Relaxed structures: P-3m1 TiS2(0001) on Cmce Bi2TeO6(110)

9 cells of TiS2(0001) on 2 of Bi2TeO6(110), with [2-1-10] along [1-12]; the film is strained by +5.0% and −2.2% in the plane and −0.8% along its normal. The learned potential PET-MAD placed the film on the substrate, for up to three pairs of terminations. DFT then relaxed up to 6 Å on each side of the interface, with the rest of the substrate held and the rest of the film rigid, and the same atoms of each slab alone.

The interface (32 Bi, 96 O, 72 S, 16 Te and 36 Ti atoms), relaxed in r2SCAN+rVV10:
252
Lattice="5.3732 8.6704 0 -5.3732 8.6704 0 0 0 56" pbc="T T F"
O -3.304 10.928 6.788
O 2.069 10.928 6.788
Bi 0.202 5.498 7.784
Bi 0.202 14.168 7.784
O 2.377 4.639 8.132
O 2.377 13.309 8.132
O -3.963 7.132 8.265
O 1.411 7.132 8.265
O -1.177 7.064 8.357
O 4.197 7.064 8.357
Te -2.691 11.439 8.406
Te 2.682 11.439 8.406
O -0.917 3.375 9.025
O -0.917 12.046 9.025
Bi -0.009 0.052 9.118
Bi -0.009 8.723 9.118
O -2.269 9.739 9.113
O 3.104 9.739 9.113
Bi -2.647 6.433 9.874
Bi 2.726 6.433 9.874
O 1.537 2.81 9.959
O 1.537 11.48 9.959
O 0.316 5.338 10.071
O 0.316 14.008 10.071
Te -0.01 3.627 10.832
O -4.045 8.023 10.823
O -1.294 8.047 10.844
O 1.328 8.023 10.823
O 4.079 8.047 10.844
Te -0.01 12.298 10.832
O -0.414 1.91 11.416
O -0.414 10.581 11.416
Bi -2.612 9.643 11.643
Bi 2.761 9.643 11.643
O -1.534 4.432 11.751
O -1.534 13.102 11.751
O 1.137 3.815 12.36
O 1.137 12.485 12.36
Bi 0.07 7.273 12.539
Bi 0.07 15.944 12.539
O -3.08 6.258 12.831
O 2.293 6.258 12.831
Te -2.687 4.525 13.394
Te 2.687 4.525 13.394
O -4.03 8.842 13.4
O 1.343 8.842 13.4
O -1.343 8.879 13.388
O 4.03 8.879 13.388
O -2.293 11.463 13.958
O 3.08 11.463 13.958
Bi -0.052 1.828 14.271
Bi -0.052 10.499 14.271
O -1.343 5.36 14.533
O -1.343 14.03 14.533
O 1.343 4.52 14.806
O 1.343 13.19 14.806
Bi -2.739 8.051 15.067
Bi 2.635 8.051 15.067
O 0.393 7.087 15.381
O 0.393 15.757 15.381
Te 0 5.354 15.944
O -4.03 9.671 15.95
O -1.343 9.708 15.938
O 1.343 9.671 15.95
O 4.03 9.708 15.938
Te 0 14.025 15.944
O -0.393 3.622 16.507
O -0.393 12.292 16.507
Bi -2.635 11.328 16.821
Bi 2.739 11.328 16.821
O -1.343 6.189 17.082
O -1.343 14.859 17.082
O 1.343 5.349 17.355
O 1.343 14.019 17.355
Bi 0.052 0.21 17.617
Bi 0.052 8.88 17.617
O -3.08 7.916 17.93
O 2.293 7.916 17.93
Te -2.687 6.183 18.494
Te 2.687 6.183 18.494
O -4.03 10.5 18.5
O -1.343 10.537 18.488
O 1.343 10.5 18.5
O 4.03 10.537 18.488
O -2.293 4.451 19.057
O -2.293 13.121 19.057
Bi -0.052 3.486 19.37
Bi -0.052 12.157 19.37
O -1.343 7.018 19.632
O 4.03 7.018 19.632
O 1.343 6.178 19.905
O 1.343 14.848 19.905
Bi -2.739 9.709 20.166
Bi 2.635 9.709 20.166
O -4.98 8.745 20.48
O 0.393 8.745 20.48
O -1.343 2.695 21.037
O 1.343 2.659 21.049
Te 0 7.012 21.043
O 1.343 11.329 21.049
O -1.343 11.366 21.037
Te 0 15.683 21.043
O -0.393 5.28 21.607
O -0.393 13.95 21.607
Bi -2.595 4.264 21.919
Bi -2.638 12.942 21.9
O -1.568 7.696 22.03
O 3.894 7.759 22.132
O -4.204 7.111 22.65
O 1.19 7.105 22.624
Bi 0.071 10.576 22.731
Bi 0.078 1.884 22.832
O -3.045 9.63 23.003
O 2.3 9.629 23.016
O -1.339 3.526 23.622
O 1.383 3.519 23.578
Te -2.691 7.898 23.555
Te 2.672 7.917 23.615
O 1.381 12.125 23.609
O -1.361 12.164 23.595
O -2.356 6.193 24.314
O 3.009 6.18 24.299
O -1.055 8.586 24.377
Bi 0.051 5.085 24.582
O 4.143 8.739 24.623
Bi 0.013 13.767 24.553
O 0.395 1.821 25.255
O -3.655 8.128 25.28
O 1.626 8.068 25.294
Bi -2.697 11.447 25.312
Bi 2.676 11.457 25.331
O 0.435 10.434 25.569
Te -0.142 8.731 26.02
Te 0.052 0.111 26.085
O 1.492 4.425 26.106
O -1.296 13.035 26.139
O 1.478 13.115 26.077
O -1.295 4.421 26.182
O -0.324 15.513 26.287
O -0.264 6.927 26.541
Bi -2.561 6.034 26.596
Bi 2.878 6.029 26.594
O -1.441 9.293 27.183
O 3.344 10.432 27.949
S -0.165 4.781 29.414
S -3.743 10.571 29.425
S 1.642 13.454 29.447
S -1.956 7.691 29.469
S 1.646 7.715 29.457
S 3.405 10.526 29.459
S -0.142 10.591 29.466
S -1.942 13.479 29.462
S -0.166 16.355 29.478
Ti 1.62 3.889 30.808
Ti -3.725 6.732 30.848
Ti -0.177 6.751 30.783
Ti -1.945 9.671 30.816
Ti -0.052 0.934 30.886
Ti -1.935 3.895 30.875
Ti 3.434 6.771 30.892
Ti 1.535 9.616 30.915
Ti -0.157 12.519 30.853
S -0.168 2.911 32.206
S -1.938 5.817 32.231
S 1.624 5.798 32.219
S -3.702 8.691 32.243
S -0.197 8.665 32.238
S 3.428 8.741 32.221
S -1.957 11.597 32.216
S 1.658 11.594 32.231
S -0.152 14.469 32.246
S -0.153 4.903 35.151
S -1.944 7.793 35.151
S 1.638 7.793 35.151
S -3.735 10.683 35.151
S -0.153 10.683 35.151
S 3.429 10.683 35.151
S -1.944 13.573 35.151
S 1.638 13.573 35.151
S -0.153 16.464 35.151
Ti -0.151 1.073 36.539
Ti -1.943 3.963 36.539
Ti 1.64 3.963 36.539
Ti -3.734 6.853 36.539
Ti -0.152 6.853 36.539
Ti 3.431 6.853 36.539
Ti -1.943 9.743 36.539
Ti 1.64 9.743 36.539
Ti -0.152 12.633 36.539
S -0.153 3.022 37.925
S -1.944 5.912 37.925
S 1.638 5.912 37.925
S -3.735 8.802 37.925
S -0.153 8.802 37.925
S 3.429 8.802 37.925
S -1.944 11.692 37.925
S 1.638 11.692 37.925
S -0.153 14.583 37.925
S -0.153 4.903 40.828
S -1.944 7.793 40.828
S 1.638 7.793 40.828
S -3.735 10.683 40.828
S -0.153 10.683 40.828
S 3.429 10.683 40.828
S -1.944 13.573 40.828
S 1.638 13.573 40.828
S -0.153 16.464 40.828
Ti -0.151 1.073 42.215
Ti -1.943 3.963 42.215
Ti 1.64 3.963 42.215
Ti -3.734 6.853 42.215
Ti -0.152 6.853 42.215
Ti 3.431 6.853 42.215
Ti -1.943 9.743 42.215
Ti 1.64 9.743 42.215
Ti -0.152 12.633 42.215
S -0.153 3.022 43.601
S -1.944 5.912 43.601
S 1.638 5.912 43.601
S -3.735 8.802 43.601
S -0.153 8.802 43.601
S 3.429 8.802 43.601
S -1.944 11.692 43.601
S 1.638 11.692 43.601
S -0.153 14.583 43.601
S -0.156 5.014 46.495
S -1.948 7.904 46.495
S 1.635 7.904 46.495
S -3.739 10.794 46.495
S -0.156 10.794 46.495
S 3.426 10.794 46.495
S -1.948 13.684 46.495
S 1.635 13.684 46.495
S -0.157 16.574 46.495
Ti -0.159 1.178 47.878
Ti -1.95 4.069 47.878
Ti 1.633 4.069 47.878
Ti -3.741 6.959 47.878
Ti -0.159 6.959 47.878
Ti 3.424 6.959 47.878
Ti -1.95 9.849 47.878
Ti 1.632 9.849 47.878
Ti -0.159 12.739 47.878
S -0.157 3.14 49.263
S -1.948 6.03 49.263
S 1.634 6.03 49.263
S -3.739 8.92 49.263
S -0.157 8.92 49.263
S 3.425 8.92 49.263
S -1.948 11.81 49.263
S 1.634 11.81 49.263
S -0.157 14.7 49.263

The strained slab of P-3m1 TiS2(0001) alone (72 S and 36 Ti atoms), relaxed in r2SCAN+rVV10:
108
Lattice="5.3732 8.6704 0 -5.3732 8.6704 0 0 0 33.6" pbc="T T F"
S 1.085 2.755 6.911
S -0.706 5.646 6.911
S 2.876 5.646 6.911
S -2.497 8.536 6.911
S 1.085 8.536 6.911
S 4.667 8.536 6.911
S -0.706 11.426 6.911
S 2.876 11.426 6.911
S 1.085 14.316 6.911
Ti -0.703 3.692 8.3
Ti -2.495 6.582 8.3
Ti 1.088 6.582 8.3
Ti -4.286 9.472 8.3
Ti -0.704 9.472 8.3
Ti 2.879 9.472 8.3
Ti -2.495 12.362 8.3
Ti 1.088 12.362 8.3
Ti -0.704 15.252 8.3
S -0.705 1.741 9.685
S -2.496 4.631 9.685
S 1.086 4.631 9.685
S -4.288 7.521 9.685
S -0.705 7.521 9.685
S 2.877 7.521 9.685
S -2.496 10.411 9.685
S 1.086 10.411 9.685
S -0.705 13.301 9.685
S 1.091 2.655 12.577
S -0.7 5.545 12.577
S 2.882 5.545 12.577
S -2.491 8.435 12.577
S 1.091 8.435 12.577
S 4.673 8.435 12.577
S -0.7 11.326 12.577
S 2.882 11.326 12.577
S 1.091 14.216 12.577
Ti -0.699 3.595 13.964
Ti -2.49 6.485 13.964
Ti 1.092 6.485 13.964
Ti -4.281 9.376 13.964
Ti -0.699 9.376 13.964
Ti 2.883 9.376 13.964
Ti -2.49 12.266 13.964
Ti 1.092 12.266 13.964
Ti -0.699 15.156 13.964
S -0.7 1.646 15.351
S -2.491 4.536 15.351
S 1.091 4.536 15.351
S -4.282 7.426 15.351
S -0.7 7.426 15.351
S 2.882 7.426 15.351
S -2.491 10.316 15.351
S 1.091 10.316 15.351
S -0.7 13.207 15.351
S 1.091 2.655 18.253
S -0.7 5.545 18.253
S 2.882 5.545 18.253
S -2.491 8.435 18.253
S 1.091 8.435 18.253
S 4.673 8.435 18.253
S -0.7 11.326 18.253
S 2.882 11.326 18.253
S 1.091 14.216 18.253
Ti -0.699 3.595 19.641
Ti -2.49 6.485 19.641
Ti 1.092 6.485 19.641
Ti -4.281 9.376 19.641
Ti -0.699 9.376 19.641
Ti 2.883 9.376 19.641
Ti -2.49 12.266 19.641
Ti 1.092 12.266 19.641
Ti -0.699 15.156 19.641
S -0.7 1.646 21.027
S -2.491 4.536 21.027
S 1.091 4.536 21.027
S -4.282 7.426 21.027
S -0.7 7.426 21.027
S 2.882 7.426 21.027
S -2.491 10.316 21.027
S 1.091 10.316 21.027
S -0.7 13.207 21.027
S 1.087 2.544 23.92
S -0.704 5.434 23.92
S 2.878 5.434 23.92
S -2.495 8.325 23.92
S 1.087 8.325 23.92
S 4.669 8.325 23.92
S -0.704 11.215 23.92
S 2.878 11.215 23.92
S 1.087 14.105 23.92
Ti -0.706 3.49 25.303
Ti -2.497 6.38 25.303
Ti 1.085 6.38 25.303
Ti -4.288 9.27 25.303
Ti -0.706 9.27 25.303
Ti 2.876 9.27 25.303
Ti -2.497 12.16 25.303
Ti 1.085 12.16 25.303
Ti -0.706 15.05 25.303
S -0.704 1.528 26.689
S -2.495 4.418 26.689
S 1.087 4.418 26.689
S -4.287 7.309 26.689
S -0.704 7.309 26.689
S 2.878 7.309 26.689
S -2.495 10.199 26.689
S 1.087 10.199 26.689
S -0.704 13.089 26.689

The interface (32 Bi, 96 O, 72 S, 16 Te and 36 Ti atoms), relaxed in r2SCAN+rVV10:
252
Lattice="5.3732 8.6704 0 -5.3732 8.6704 0 0 0 56" pbc="T T F"
O -1.58 11.168 6.932
O 3.793 11.168 6.932
Bi 0.046 5.441 7.743
Bi 0.046 14.112 7.743
O 2.167 4.553 7.779
O 2.167 13.224 7.779
O -4.102 7.09 8.177
O 1.271 7.09 8.177
O -1.323 7.051 8.283
O 4.05 7.051 8.283
Te -2.676 11.485 8.346
Te 2.697 11.485 8.346
Bi -0.115 8.694 9.028
Bi 5.258 8.694 9.028
O -2.538 9.759 9.093
O 2.835 9.759 9.093
O 0.895 2.756 9.299
O 0.895 11.427 9.299
O -1.694 3.693 9.721
O -1.694 12.363 9.721
Bi -2.76 6.435 9.813
Bi 2.614 6.435 9.813
O 0.282 5.318 9.965
O 0.282 13.988 9.965
O -4.119 8.027 10.74
O 1.255 8.027 10.74
Te -0.042 3.627 10.799
O -1.387 8.032 10.777
O 3.987 8.032 10.777
Te -0.042 12.297 10.799
O -0.38 1.924 11.478
O -0.38 10.594 11.478
Bi -2.661 9.645 11.602
Bi 2.712 9.645 11.602
O 1.556 3.71 11.921
O 1.555 12.38 11.921
O -1.106 4.586 12.089
O -1.106 13.256 12.089
Bi 0.028 7.266 12.478
Bi 0.028 15.936 12.478
O -3.08 6.258 12.772
O 2.293 6.258 12.772
Te -2.687 4.525 13.335
Te 2.687 4.525 13.335
O -4.03 8.842 13.341
O 1.343 8.842 13.341
O -1.343 8.879 13.329
O 4.03 8.879 13.329
O -2.293 11.463 13.899
O 3.08 11.463 13.899
Bi -0.052 1.828 14.212
Bi -0.052 10.499 14.212
O -1.343 5.36 14.473
O -1.343 14.03 14.473
O 1.343 4.52 14.746
O 1.343 13.19 14.746
Bi -2.739 8.051 15.008
Bi 2.635 8.051 15.008
O 0.393 7.087 15.322
O 0.393 15.757 15.322
Te 0 5.354 15.885
O -4.03 9.671 15.891
O -1.343 9.708 15.879
O 1.343 9.671 15.891
O 4.03 9.708 15.879
Te 0 14.025 15.885
O -0.393 3.622 16.448
O -0.393 12.292 16.448
Bi -2.635 11.328 16.762
Bi 2.739 11.328 16.762
O -1.343 6.189 17.023
O -1.343 14.859 17.023
O 1.343 5.349 17.296
O 1.343 14.019 17.296
Bi 0.052 0.21 17.558
Bi 0.052 8.88 17.558
O -3.08 7.916 17.871
O 2.293 7.916 17.871
Te -2.687 6.183 18.434
Te 2.687 6.183 18.434
O -4.03 10.5 18.44
O -1.343 10.537 18.428
O 1.343 10.5 18.44
O 4.03 10.537 18.428
O -2.293 4.451 18.998
O -2.293 13.121 18.998
Bi -0.052 3.486 19.311
Bi -0.052 12.157 19.311
O -1.343 7.018 19.573
O 4.03 7.018 19.573
O 1.343 6.178 19.846
O 1.343 14.848 19.846
Bi -2.739 9.709 20.107
Bi 2.635 9.709 20.107
O -4.98 8.745 20.421
O 0.393 8.745 20.421
O -1.343 2.695 20.978
O 1.343 2.659 20.99
Te 0 7.012 20.984
O 1.343 11.329 20.99
O -1.343 11.366 20.978
Te 0 15.683 20.984
O -0.393 5.28 21.547
O -0.393 13.95 21.547
Bi -2.638 12.948 21.911
Bi 2.709 12.933 21.875
O -3.829 6.95 22.232
O 1.484 7 22.299
O 4.168 7.86 22.267
O -1.154 7.726 22.391
Bi 0.062 1.891 22.63
O -2.973 9.635 22.599
Bi 0.028 10.569 22.682
O 2.297 9.62 22.832
Te -2.758 7.991 23.45
Te 2.675 7.938 23.507
O -1.423 3.511 23.597
O 1.263 3.482 23.639
O 1.297 12.143 23.561
O -1.436 12.158 23.629
O 2.989 6.224 24.216
O -4.523 8.45 24.208
Bi -0.107 5.149 24.51
O -2.616 6.422 24.474
Bi 0.003 13.767 24.508
O -1.603 8.975 24.703
O 1.128 7.969 24.808
O 3.707 8.767 24.929
Bi 2.691 11.543 25.389
Bi -2.772 11.633 25.405
O 0.175 10.571 25.628
Te -5.237 8.68 25.948
O 1.363 4.628 26.048
Te -0.114 8.783 25.975
O -0.122 1.814 26.104
O -1.401 4.496 26.095
O -1.414 13.193 26.124
O 1.37 13.152 26.051
O -0.342 15.602 26.402
Bi 2.755 6.227 26.523
O -0.612 7.099 26.577
O -3.575 8.508 26.717
Bi -2.734 6.121 26.79
O 1.229 8.87 27.593
S 1.101 2.73 29.237
S 4.673 8.531 29.239
S 1.065 8.594 29.218
S -0.701 11.424 29.246
S 2.867 11.435 29.217
S -0.724 5.63 29.275
S 2.889 5.616 29.302
S -2.47 8.511 29.321
S 1.065 14.319 29.34
Ti 1.061 6.572 30.638
Ti -4.274 9.488 30.648
Ti -0.701 9.478 30.638
Ti 2.892 9.497 30.618
Ti -0.693 3.672 30.652
Ti -2.479 12.279 30.671
Ti 1.09 12.338 30.68
Ti -0.688 15.277 30.736
Ti -2.473 6.59 30.759
S -0.703 1.738 32.037
S 1.082 4.635 32.021
S 2.865 7.527 32.002
S 1.105 10.412 32.032
S -0.719 13.288 32.049
S -2.478 4.598 32.063
S -4.294 7.542 32.082
S -0.686 7.527 32.051
S -2.505 10.409 32.076
S 1.088 2.643 34.963
S -0.703 5.533 34.963
S 2.879 5.533 34.963
S -2.494 8.423 34.963
S 1.088 8.423 34.963
S 4.67 8.423 34.963
S -0.703 11.313 34.963
S 2.879 11.313 34.963
S 1.088 14.203 34.963
Ti -0.701 3.583 36.351
Ti -2.493 6.473 36.351
Ti 1.09 6.473 36.351
Ti -4.284 9.363 36.351
Ti -0.701 9.363 36.351
Ti 2.881 9.363 36.351
Ti -2.493 12.253 36.351
Ti 1.09 12.253 36.351
Ti -0.701 15.143 36.351
S -0.703 1.634 37.737
S -2.494 4.524 37.737
S 1.088 4.524 37.737
S -4.285 7.414 37.737
S -0.703 7.414 37.737
S 2.88 7.414 37.737
S -2.494 10.304 37.737
S 1.088 10.304 37.737
S -0.703 13.194 37.737
S 1.088 2.643 40.639
S -0.703 5.533 40.639
S 2.879 5.533 40.639
S -2.494 8.423 40.639
S 1.088 8.423 40.639
S 4.67 8.423 40.639
S -0.703 11.313 40.639
S 2.879 11.313 40.639
S 1.088 14.203 40.639
Ti -0.701 3.583 42.027
Ti -2.493 6.473 42.027
Ti 1.09 6.473 42.027
Ti -4.284 9.363 42.027
Ti -0.701 9.363 42.027
Ti 2.881 9.363 42.027
Ti -2.493 12.253 42.027
Ti 1.09 12.253 42.027
Ti -0.701 15.143 42.027
S -0.703 1.634 43.413
S -2.494 4.524 43.413
S 1.088 4.524 43.413
S -4.285 7.414 43.413
S -0.703 7.414 43.413
S 2.88 7.414 43.413
S -2.494 10.304 43.413
S 1.088 10.304 43.413
S -0.703 13.194 43.413
S 1.085 2.532 46.307
S -0.706 5.422 46.307
S 2.876 5.422 46.307
S -2.497 8.312 46.307
S 1.085 8.312 46.307
S 4.667 8.312 46.307
S -0.706 11.202 46.307
S 2.876 11.202 46.307
S 1.085 14.092 46.307
Ti -0.708 3.477 47.69
Ti -2.5 6.367 47.69
Ti 1.083 6.367 47.69
Ti -4.291 9.258 47.69
Ti -0.709 9.258 47.69
Ti 2.874 9.258 47.69
Ti -2.5 12.148 47.69
Ti 1.083 12.148 47.69
Ti -0.709 15.038 47.69
S -0.707 1.516 49.075
S -2.498 4.406 49.075
S 1.084 4.406 49.075
S -4.289 7.296 49.075
S -0.707 7.296 49.075
S 2.875 7.296 49.075
S -2.498 10.186 49.075
S 1.084 10.186 49.075
S -0.707 13.076 49.075

The interface (32 Bi, 96 O, 72 S, 16 Te and 36 Ti atoms), relaxed in r2SCAN+rVV10:
252
Lattice="5.3732 8.6704 0 -5.3732 8.6704 0 0 0 57.6" pbc="T T F"
Bi -2.459 8.844 7.151
Bi 2.914 8.844 7.151
O -3.802 10.764 7.409
O 1.571 10.764 7.409
O -2.967 4.865 7.851
O 2.406 4.865 7.851
O -1.129 7.696 8.413
O 4.244 7.696 8.413
O -3.716 7.855 8.464
O 1.658 7.855 8.464
O -1.554 10.364 8.48
O 3.819 10.364 8.48
Te -2.752 11.88 8.568
Te 2.622 11.879 8.568
Bi 0.133 0.385 9.63
O -1.252 4.002 9.647
Bi 0.133 9.055 9.63
O -1.252 12.672 9.647
Bi -2.515 6.626 9.868
Bi 2.859 6.626 9.868
O 1.512 2.92 10.076
O 1.512 11.591 10.076
O 0.572 5.553 10.776
O 0.572 14.223 10.776
O -1.284 8.128 11.097
O 4.089 8.128 11.097
Te 0.01 3.819 11.168
O -3.923 8.027 11.191
O 1.45 8.027 11.191
Te 0.01 12.489 11.168
O -0.434 2.044 11.592
O -0.434 10.715 11.592
Bi -2.602 9.655 12.189
Bi 2.771 9.655 12.189
O -1.367 4.577 12.309
O -1.367 13.247 12.309
O 1.297 3.638 12.661
O 1.297 12.309 12.661
Bi 0.18 7.133 12.756
Bi 0.18 15.803 12.756
O -3.08 6.258 13.203
O 2.293 6.258 13.203
Te -2.687 4.525 13.767
Te 2.687 4.525 13.767
O -4.03 8.842 13.773
O 1.343 8.842 13.773
O -1.343 8.879 13.761
O 4.03 8.879 13.761
O -2.293 11.463 14.33
O 3.08 11.463 14.33
Bi -0.052 1.828 14.644
Bi -0.052 10.499 14.644
O -1.343 5.36 14.905
O -1.343 14.03 14.905
O 1.343 4.52 15.178
O 1.343 13.19 15.178
Bi -2.739 8.051 15.439
Bi 2.635 8.051 15.439
O 0.393 7.087 15.753
O 0.393 15.757 15.753
Te 0 5.354 16.316
O -4.03 9.671 16.322
O -1.343 9.708 16.31
O 1.343 9.671 16.322
O 4.03 9.708 16.31
Te 0 14.025 16.316
O -0.393 3.622 16.88
O -0.393 12.292 16.88
Bi -2.635 11.328 17.193
Bi 2.739 11.328 17.193
O -1.343 6.189 17.454
O -1.343 14.859 17.454
O 1.343 5.349 17.728
O 1.343 14.019 17.728
Bi 0.052 0.21 17.989
Bi 0.052 8.88 17.989
O -3.08 7.916 18.302
O 2.293 7.916 18.302
Te -2.687 6.183 18.866
Te 2.687 6.183 18.866
O -4.03 10.5 18.872
O -1.343 10.537 18.86
O 1.343 10.5 18.872
O 4.03 10.537 18.86
O -2.293 4.451 19.429
O -2.293 13.121 19.429
Bi -0.052 3.486 19.743
Bi -0.052 12.157 19.743
O -1.343 7.018 20.004
O 4.03 7.018 20.004
O 1.343 6.178 20.277
O 1.343 14.848 20.277
Bi -2.739 9.709 20.538
Bi 2.635 9.709 20.538
O -4.98 8.745 20.852
O 0.393 8.745 20.852
O -1.343 2.695 21.41
O 1.343 2.659 21.421
Te 0 7.012 21.415
O 1.343 11.329 21.421
O -1.343 11.366 21.41
Te 0 15.683 21.415
O -0.393 5.28 21.979
O -0.393 13.95 21.979
Bi -2.561 4.371 22.385
Bi -2.568 13.063 22.385
O -1.403 7.885 22.469
O 3.99 7.863 22.548
O -4.098 7.028 22.941
O 1.281 6.987 22.872
Bi 0.081 1.906 23.03
Bi 0.064 10.539 22.977
O -3.071 9.529 23.486
O 2.26 9.482 23.576
O -1.324 12.134 23.948
O 1.349 3.489 24.019
O -1.284 3.55 23.997
Te 2.667 7.711 24.015
Te -2.627 7.778 23.969
O 1.394 12.048 24.004
O 3.147 5.956 24.387
O -2.137 6.054 24.413
O -1.089 8.668 24.997
Bi 0.08 5.008 25.231
O 4.033 8.533 25.207
Bi 0.044 13.668 25.184
O 1.374 7.609 25.5
Bi -2.643 11.174 25.497
Bi 2.765 11.216 25.52
O -3.708 7.817 25.638
O 0.427 1.489 26.054
Te 0.016 16.975 26.515
Te -0.056 8.448 26.59
O -1.134 12.453 26.553
O 1.443 12.553 26.636
O -1.16 3.869 26.696
O 1.515 3.937 26.694
O -0.297 15.215 26.931
O 1.238 9.784 26.995
O -0.363 6.856 27.374
O -1.22 9.671 27.494
Bi 0.19 2.782 27.841
Bi 0.112 11.527 27.943
O 5.028 8.996 28.18
S 0.045 15.81 30.645
S 0.042 4.265 30.712
S -1.733 7.136 30.668
S 1.832 7.138 30.667
S -3.533 10.042 30.677
S 0.055 9.999 30.738
S 3.621 10.048 30.688
S -1.743 12.9 30.659
S 1.846 12.902 30.672
Ti -3.537 8.063 32.006
Ti 3.655 8.065 32.021
Ti 0.062 13.851 32.036
Ti 0.053 2.296 32.119
Ti -1.753 5.213 32.069
Ti 1.865 5.208 32.058
Ti 0.055 8.065 32.104
Ti -1.738 10.955 32.103
Ti 1.863 10.951 32.119
S 0.05 0.333 33.444
S -3.545 6.135 33.438
S 3.637 6.132 33.434
S -1.742 3.249 33.478
S 1.842 3.245 33.464
S 0.052 6.116 33.466
S -1.76 9.006 33.46
S 1.855 9.003 33.469
S 0.045 11.926 33.461
S 0.052 4.14 36.384
S -1.739 7.03 36.384
S 1.843 7.03 36.384
S -3.53 9.92 36.384
S 0.052 9.92 36.384
S 3.634 9.92 36.384
S -1.739 12.81 36.384
S 1.843 12.81 36.384
S 0.052 15.7 36.384
Ti 0.054 2.189 37.772
Ti -1.737 5.08 37.772
Ti 1.845 5.08 37.772
Ti -3.529 7.97 37.772
Ti 0.054 7.97 37.772
Ti 3.636 7.97 37.772
Ti -1.737 10.86 37.772
Ti 1.845 10.86 37.772
Ti 0.054 13.75 37.772
S 0.052 0.24 39.158
S -1.739 3.13 39.158
S 1.844 3.13 39.158
S -3.53 6.021 39.158
S 0.052 6.021 39.158
S 3.635 6.021 39.158
S -1.739 8.911 39.158
S 1.843 8.911 39.158
S 0.052 11.801 39.158
S 0.052 4.14 42.06
S -1.739 7.03 42.06
S 1.843 7.03 42.06
S -3.53 9.92 42.06
S 0.052 9.92 42.06
S 3.634 9.92 42.06
S -1.739 12.81 42.06
S 1.843 12.81 42.06
S 0.052 15.7 42.06
Ti 0.054 2.189 43.448
Ti -1.737 5.08 43.448
Ti 1.845 5.08 43.448
Ti -3.529 7.97 43.448
Ti 0.054 7.97 43.448
Ti 3.636 7.97 43.448
Ti -1.737 10.86 43.448
Ti 1.845 10.86 43.448
Ti 0.054 13.75 43.448
S 0.052 0.24 44.834
S -1.739 3.13 44.834
S 1.844 3.13 44.834
S -3.53 6.021 44.834
S 0.052 6.021 44.834
S 3.635 6.021 44.834
S -1.739 8.911 44.834
S 1.843 8.911 44.834
S 0.052 11.801 44.834
S 0.049 4.029 47.727
S -1.742 6.919 47.727
S 1.84 6.919 47.727
S -3.533 9.809 47.727
S 0.049 9.809 47.727
S 3.631 9.809 47.727
S -1.742 12.699 47.727
S 1.84 12.699 47.727
S 0.049 15.589 47.727
Ti 0.047 2.084 49.111
Ti -1.745 4.974 49.111
Ti 1.838 4.974 49.111
Ti -3.535 7.864 49.111
Ti 0.047 7.864 49.111
Ti 3.629 7.864 49.111
Ti -1.744 10.754 49.111
Ti 1.838 10.754 49.111
Ti 0.047 13.645 49.111
S 0.048 0.123 50.496
S -1.743 3.013 50.496
S 1.839 3.013 50.496
S -3.534 5.903 50.496
S 0.048 5.903 50.496
S 3.63 5.903 50.496
S -1.743 8.793 50.496
S 1.839 8.793 50.496
S 0.048 11.683 50.496
